Relaxed structures from a DFT study of AlMe2(OiPr) adsorbed on hydroxylated rutile SnO2(110), with 4.7 terminal OH and 4.7 bridging OH per nm²

They can include metastable forms and reference structures, such as a clean host or a free molecule. Learned potentials proposed many of the starting structures, and made any amorphous part.

A slab (AlC5H37O109Sn48), relaxed in r2SCAN+rVV10 with the first 90 atoms held:
200
Lattice="11.7086 0 0 4.0184 10.9974 0 0 0 39" pbc="T T F"
H 0.828 0.143 5.003
H 3.453 1.976 5.006
H 6.062 3.806 5
H 8.692 5.643 5.003
H 11.317 7.475 5.007
H 13.927 9.304 5.001
O 2.922 1.295 5.444
O 5.537 3.125 5.444
O 8.164 4.962 5.444
O 10.786 6.794 5.445
O 13.402 8.622 5.445
O 4.319 10.459 5.444
H 6.565 1.755 5.693
H 9.187 3.588 5.692
H 11.807 5.422 5.694
H 2.718 7.256 5.695
H 5.341 9.089 5.694
H 7.963 10.921 5.693
O 7.095 1.01 6.107
O 9.716 2.843 6.107
O 12.337 4.676 6.109
O 3.249 6.51 6.108
O 5.871 8.343 6.108
O 8.492 10.176 6.108
O 9.669 0.12 7.24
O 12.29 1.953 7.241
O 3.202 3.786 7.242
O 5.824 5.619 7.24
O 8.445 7.452 7.241
O 11.066 9.284 7.242
Sn 2.659 1.777 7.392
Sn 5.279 3.61 7.392
Sn 7.901 5.443 7.391
Sn 10.522 7.275 7.392
Sn 13.143 9.109 7.392
Sn 4.056 10.942 7.392
Sn 8.5 1.793 7.465
Sn 11.122 3.626 7.466
Sn 2.034 5.459 7.466
Sn 4.655 7.292 7.465
Sn 7.277 9.125 7.465
Sn 9.898 10.958 7.466
O 4.719 1.633 7.638
O 7.339 3.466 7.635
O 9.961 5.299 7.638
O 12.582 7.132 7.638
O 3.494 8.965 7.635
O 6.116 10.798 7.637
O 7.262 0.776 8.745
O 9.883 2.609 8.745
O 12.504 4.442 8.746
O 3.417 6.274 8.745
O 6.038 8.107 8.745
O 8.659 9.94 8.746
O 11.658 0.071 9.449
O 2.571 1.904 9.449
O 5.192 3.738 9.449
O 7.813 5.571 9.449
O 10.434 7.403 9.45
O 13.056 9.236 9.45
Sn 1.314 0.911 10.747
O 5.114 1.058 10.712
Sn 3.936 2.744 10.747
O 7.735 2.891 10.712
Sn 6.556 4.577 10.747
O 10.356 4.724 10.713
Sn 9.178 6.41 10.747
O 12.977 6.557 10.713
Sn 11.799 8.243 10.747
O 3.89 8.39 10.713
Sn 14.42 10.076 10.748
O 6.511 10.223 10.714
Sn 7.173 0.904 10.802
Sn 9.794 2.737 10.802
Sn 12.415 4.57 10.802
Sn 3.328 6.403 10.802
Sn 5.949 8.236 10.802
Sn 8.57 10.069 10.803
O 9.226 0.759 10.857
O 11.847 2.592 10.857
O 2.76 4.425 10.857
O 5.381 6.258 10.858
O 8.002 8.091 10.858
O 10.623 9.924 10.857
O 2.657 1.782 12.054
O 5.278 3.615 12.054
O 7.899 5.448 12.054
O 10.52 7.28 12.055
O 13.141 9.114 12.055
O 4.054 10.947 12.054
O 7.126 0.972 12.847
O 9.747 2.804 12.847
O 12.366 4.64 12.845
O 3.28 6.475 12.847
O 5.9 8.306 12.847
O 8.524 10.135 12.847
O 9.644 0.165 14.044
O 3.181 3.833 14.048
O 5.796 5.66 14.048
Sn 11.697 0.018 14.1
Sn 8.467 1.843 14.149
Sn 2.612 1.855 14.105
O 12.264 1.997 14.057
Sn 5.232 3.682 14.106
Sn 7.847 5.514 14.105
Sn 10.47 7.349 14.095
O 8.414 7.493 14.056
Sn 13.095 9.183 14.099
O 11.041 9.33 14.051
Sn 5.848 0.013 14.153
O 4.671 1.697 14.183
O 7.29 3.527 14.188
Sn 11.085 3.678 14.153
O 9.905 5.361 14.185
Sn 13.71 5.513 14.152
O 12.531 7.197 14.182
Sn 4.624 7.344 14.154
O 3.445 9.029 14.186
Sn 7.24 9.178 14.154
O 6.065 10.866 14.188
O 12.452 4.513 15.439
O 8.599 10.033 15.446
O 7.207 0.867 15.457
O 9.813 2.692 15.456
O 3.369 6.353 15.452
O 5.982 8.189 15.453
O 10.385 7.46 16.142
O 11.611 0.135 16.156
O 2.554 1.977 16.163
O 5.167 3.786 16.167
O 7.754 5.608 16.169
O 13.018 9.312 16.151
O 12.92 6.615 17.225
O 5.084 1.129 17.325
O 10.305 4.781 17.251
O 3.845 8.454 17.3
O 6.468 10.288 17.258
Sn 1.292 0.962 17.418
O 7.677 2.929 17.401
Sn 9.145 6.452 17.419
Sn 11.768 8.283 17.415
Sn 14.391 10.122 17.445
Sn 7.133 0.95 17.517
Sn 3.922 2.808 17.474
Sn 9.755 2.806 17.512
Sn 6.507 4.62 17.476
Sn 12.365 4.642 17.491
Sn 3.274 6.475 17.508
Sn 5.905 8.312 17.515
Sn 8.522 10.137 17.497
O 11.832 2.631 17.632
O 2.72 4.468 17.643
O 7.982 8.126 17.635
O 10.589 9.94 17.587
O 9.213 0.803 17.666
O 5.354 6.32 17.668
O 2.679 1.738 18.791
O 5.246 3.681 18.817
O 7.949 5.413 18.801
O 10.55 7.239 18.78
O 13.159 9.072 18.786
O 4.092 10.918 18.795
H 3.205 1.011 19.223
H 8.475 4.684 19.232
H 11.082 6.494 19.19
H 13.68 8.309 19.192
H 4.62 10.186 19.225
O 12.109 5.12 19.445
O 2.887 6.921 19.443
O 6.949 0.963 19.543
O 9.62 3.329 19.466
O 5.736 8.846 19.46
O 8.305 10.581 19.463
H 6.2 0.382 19.766
H 13.99 6.255 19.805
H 11.544 4.448 19.857
H 7.741 9.909 19.875
H 9.238 2.628 20.007
H 5.444 8.113 20.02
H 6.828 2.111 20.331
Al 5.206 3.946 20.621
H 6.482 6.209 20.659
H 4.715 6.418 20.751
O 6.74 2.925 21.011
H 2.722 3.363 21.016
C 5.561 5.816 21.098
H 3.702 1.956 21.384
H 8.561 1.071 21.537
C 3.674 3.048 21.453
H 9.191 2.622 22.161
H 5.627 5.956 22.181
C 8.457 1.827 22.317
C 7.056 2.403 22.338
H 6.329 1.609 22.547
H 3.622 3.295 22.52
H 7.566 4.347 23.099
H 8.676 1.352 23.274
C 6.91 3.513 23.354
H 5.885 3.879 23.41
H 7.189 3.139 24.34
